Relaxed structures: TiC on GaP(110)

The contact is strained to fit the semiconductor's face, in one or more orientations, and the learned potential PET-MAD chose the terminations. DFT then relaxed each cell, with the semiconductor's middle held.

A periodic cell with two interfaces (C50Ga59P62Ti60), relaxed in r2SCAN:
231
Lattice="0 5.45 0 -15.4149 0 0 -7.194 0.2432 43.3978" pbc="T T T"
Ga -13.488 2.725 0
Ga -9.634 2.725 0
Ga -5.781 2.725 0
Ga -1.927 2.725 0
P -11.561 4.088 0
P -7.707 4.088 0
P -3.854 4.088 0
P 0 4.088 0
P -13.488 1.363 1.927
P -9.634 1.363 1.927
P -5.781 1.363 1.927
P -1.927 1.363 1.927
Ga -15.415 5.45 1.927
Ga -11.561 5.45 1.927
Ga -7.707 5.45 1.927
Ga -3.854 5.45 1.927
Ga -13.488 2.725 3.854
Ga -9.634 2.725 3.854
Ga -5.781 2.725 3.854
Ga -1.927 2.725 3.854
P -15.415 4.088 3.854
P -11.561 4.088 3.854
P -7.707 4.088 3.854
P -3.854 4.088 3.854
Ga -15.418 5.465 5.747
P -13.48 1.353 5.764
P -9.62 1.364 5.803
P -5.801 1.364 5.803
P -1.941 1.353 5.764
Ga -11.543 5.449 5.772
Ga -7.711 5.423 5.827
Ga -3.878 5.449 5.773
P -15.421 4.082 7.635
Ga -13.488 2.739 7.663
Ga -1.938 2.739 7.664
P -11.548 4.064 7.676
P -3.879 4.064 7.677
Ga -9.617 2.693 7.763
Ga -5.809 2.693 7.764
P -7.713 4.085 7.822
Ga -15.423 5.488 9.5
P -13.504 1.369 9.569
P -1.927 1.368 9.57
Ga -11.601 5.445 9.565
Ga -3.831 5.444 9.567
P -9.66 1.306 9.702
P -5.771 1.306 9.703
Ga -7.715 5.393 9.843
P -15.425 4.155 11.397
Ga -17.29 2.732 11.482
Ga -13.56 2.733 11.48
P -11.659 4.113 11.471
P -3.777 4.112 11.475
Ga -9.812 2.625 11.657
Ga -5.625 2.623 11.661
P -7.718 3.796 11.753
Ga -15.43 5.167 13.481
Ga -12.008 5.184 13.51
Ga -3.429 5.18 13.515
P -17.11 1.784 13.644
P -13.744 1.781 13.641
P -10.3 1.675 13.765
P -5.149 1.665 13.769
P -7.722 4.069 13.919
Ti -15.425 2.885 15.465
Ti -12.304 2.908 15.501
Ti -3.128 2.91 15.508
Ti -17.007 0.188 15.58
Ti -13.842 0.187 15.575
Ti -9.234 2.902 15.63
Ti -6.194 2.905 15.636
Ti -10.726 0.216 15.701
Ti -7.71 0.226 15.676
Ti -4.704 0.217 15.709
C -15.425 1.106 16.589
C -12.311 1.11 16.628
C -3.121 1.112 16.636
C -16.984 3.806 16.57
C -13.866 3.805 16.566
C -10.771 3.821 16.628
C -4.659 3.821 16.638
C -9.241 1.123 16.737
C -6.185 1.125 16.745
C -7.713 3.872 16.729
Ti -16.961 2.018 17.961
Ti -13.889 2.017 17.952
Ti -10.8 2.018 18.02
Ti -7.714 2.025 18.049
Ti -4.631 2.021 18.032
Ti -15.426 4.717 17.959
Ti -12.349 4.719 17.994
Ti -9.243 4.726 18.046
Ti -3.085 4.721 18.008
Ti -6.184 4.728 18.055
C -16.963 0.186 19.135
C -13.89 0.185 19.127
C -15.427 2.916 19.13
C -12.353 2.919 19.144
C -10.813 0.19 19.17
C -7.712 0.197 19.205
C -4.618 0.191 19.182
C -18.495 2.92 19.156
C -9.264 2.922 19.197
C -6.163 2.923 19.205
Ti -18.492 1.098 20.436
Ti -15.429 1.096 20.408
Ti -12.359 1.093 20.413
Ti -9.262 1.096 20.44
Ti -16.957 3.82 20.424
Ti -13.899 3.818 20.411
Ti -10.811 3.822 20.427
Ti -6.163 1.1 20.454
Ti -7.711 3.821 20.456
Ti -4.62 3.826 20.451
C -16.964 2.005 21.644
C -13.896 2.003 21.628
C -10.813 2 21.637
C -15.431 4.73 21.639
C -12.359 4.728 21.632
C -9.261 4.727 21.648
C -7.71 2.004 21.658
C -4.617 2.005 21.662
C -18.495 4.732 21.66
C -6.16 4.731 21.665
Ti -10.812 0.178 22.839
Ti -12.359 2.907 22.846
Ti -9.261 2.904 22.849
Ti -16.963 0.186 22.879
Ti -13.899 0.183 22.852
Ti -7.707 0.181 22.86
Ti -4.618 0.188 22.882
Ti -18.495 2.917 22.889
Ti -15.434 2.914 22.873
Ti -6.159 2.911 22.879
C -15.434 1.097 24.144
C -12.359 1.087 24.105
C -9.258 1.084 24.101
C -6.158 1.091 24.136
C -13.897 3.818 24.124
C -10.809 3.811 24.096
C -7.708 3.814 24.116
C -18.499 1.098 24.166
C -16.966 3.822 24.156
C -4.621 3.82 24.154
Ti -10.805 1.977 25.234
Ti -9.259 4.715 25.244
Ti -16.962 2.004 25.324
Ti -13.885 1.994 25.284
Ti -7.719 1.988 25.262
Ti -4.633 2 25.314
Ti -18.502 4.743 25.342
Ti -15.427 4.741 25.324
Ti -12.356 4.727 25.262
Ti -6.165 4.732 25.299
C -10.796 0.16 26.57
C -7.729 0.165 26.608
C -12.341 2.885 26.603
C -9.257 2.872 26.576
C -16.96 0.181 26.732
C -13.866 0.182 26.654
C -4.655 0.181 26.701
C -18.509 2.946 26.703
C -15.421 2.937 26.683
C -6.186 2.911 26.655
Ti -9.289 1.048 27.64
Ti -10.799 3.76 27.591
Ti -7.74 3.793 27.647
Ti -12.299 1.083 27.675
Ti -6.225 1.108 27.691
Ti -15.38 1.154 27.743
Ti -13.858 3.799 27.698
Ti -4.65 3.791 27.745
Ti -18.528 1.159 27.762
Ti -16.963 3.8 27.764
P -10.598 2.102 29.538
P -4.935 1.894 29.641
P -13.536 2.066 29.572
P -8.26 2.199 29.616
P -16.909 1.806 29.667
Ga -11.117 5.165 29.751
Ga -7.08 5.335 29.826
Ga -18.673 5.302 29.9
Ga -14.987 5.288 29.867
Ga -20.598 2.928 31.788
Ga -16.812 2.9 31.796
Ga -13.025 2.924 31.767
Ga -9.007 3.01 31.83
P -14.922 4.316 31.949
P -11.037 4.274 31.888
P -7.077 4.366 31.932
P -18.699 4.303 31.961
Ga -11.043 0.249 33.746
P -12.974 1.589 33.728
P -9.087 1.585 33.717
Ga -14.903 0.248 33.831
Ga -18.726 0.251 33.838
Ga -7.131 0.275 33.821
P -20.634 1.619 33.766
P -16.812 1.602 33.776
Ga -20.662 2.982 35.694
Ga -16.814 2.975 35.697
Ga -12.954 2.967 35.661
Ga -9.111 2.967 35.654
P -18.737 4.332 35.736
P -14.884 4.321 35.725
P -11.033 4.337 35.678
P -7.179 4.329 35.709
Ga -14.886 0.249 37.63
Ga -11.037 0.239 37.613
Ga -7.193 0.246 37.625
Ga -18.747 0.256 37.638
P -20.678 1.608 37.616
P -16.816 1.606 37.62
P -12.96 1.611 37.604
P -9.116 1.613 37.6
Ga -20.682 2.968 39.544
Ga -16.828 2.968 39.544
Ga -12.975 2.968 39.544
Ga -9.121 2.968 39.544
P -18.755 4.331 39.544
P -14.901 4.331 39.544
P -11.048 4.331 39.544
P -7.194 4.331 39.544
Ga -18.755 0.243 41.471
Ga -14.901 0.243 41.471
Ga -11.048 0.243 41.471
Ga -7.194 0.243 41.471
P -20.682 1.606 41.471
P -16.828 1.606 41.471
P -12.975 1.606 41.471
P -9.121 1.606 41.471
